Relaxed crystal structures

Nb2C (P-31m), relaxed in r2SCAN+rVV10:
{"group": "P-31m", "cell": {"a": 5.421, "c": 4.94}, "sites": [["Nb", "6k", 0.3376, 0, 0.2489], ["C", "1a", 0, 0, 0], ["C", "2d", "1/3", "2/3", 0.5]]}

NaNb2O4 (Pnnm), relaxed in r2SCAN+rVV10:
{"group": "Pnnm", "cell": {"a": 11.642, "b": 5.069, "c": 2.967}, "sites": [["Na", "2a", 0, 0, 0], ["Nb", "4g", 0.2468, 0.6626, 0], ["O", "4g", 0.1478, 0.3192, 0], ["O", "4g", 0.3577, 0.3332, 0]]}

KNb3O4N2 (Amm2), relaxed in r2SCAN+rVV10:
{"group": "Amm2", "cell": {"a": 6.806, "b": 8.93, "c": 5.171}, "sites": [["K", "2b", 0.5, 0, 0], ["Nb", "2a", 0, 0, 0.6725], ["Nb", "4d", 0, 0.1667, 0.1952], ["N", "4c", 0.1781, 0, 0.3469], ["O", "8f", 0.1733, 0.1632, 0.8593]]}

KNb3O4N2 (Cm), no spin, relaxed in r2SCAN+rVV10:
{"group": "Cm", "cell": {"a": 5.411, "b": 9.216, "c": 6.899, "beta": 107.99}, "sites": [["K", "2a", 0.1667, 0, 0.5], ["Nb", "2a", 0.3343, 0, 0.0328], ["Nb", "4b", 0.8075, 0.1461, -0.0281], ["N", "2a", 0.7275, 0, 0.1665], ["O", "4b", 0.2137, 0.1638, 0.1567], ["N", "2a", 0.9702, 0, 0.8325], ["O", "4b", 0.9361, 0.3347, 0.8348]]}

Nb4SiN2S (P-6m2), relaxed in r2SCAN+rVV10:
{"group": "P-6m2", "cell": {"a": 3.255, "c": 11.779}, "sites": [["Nb", "2h", "1/3", "2/3", 0.152], ["Nb", "2i", "2/3", "1/3", 0.3409], ["N", "2g", 0, 0, 0.2467], ["S", "1e", "2/3", "1/3", 0], ["Si", "1d", "1/3", "2/3", 0.5]]}

Nb2NS (P63/mmc), relaxed in r2SCAN+rVV10:
{"group": "P6_3/mmc", "cell": {"a": 3.358, "c": 11.175}, "sites": [["Nb", "4f", "1/3", "2/3", 0.5895], ["N", "2a", 0, 0, 0], ["S", "2c", "1/3", "2/3", 0.25]]}

KNb2Se4 (Pmm2), relaxed in r2SCAN+rVV10:
{"group": "Pmm2", "cell": {"a": 7.004, "b": 8.326, "c": 6.07}, "sites": [["K", "1b", 0, 0.5, 0.315], ["K", "1d", 0.5, 0.5, 0.6751], ["Nb", "1a", 0, 0, 0.3197], ["Nb", "1c", 0.5, 0, 0.3245], ["Nb", "2e", 0.2528, 0, 0.838], ["Se", "2g", 0, 0.1999, -0.0099], ["Se", "2h", 0.5, 0.2013, 0.0021], ["Se", "4i", 0.2493, 0.1955, 0.4972]]}
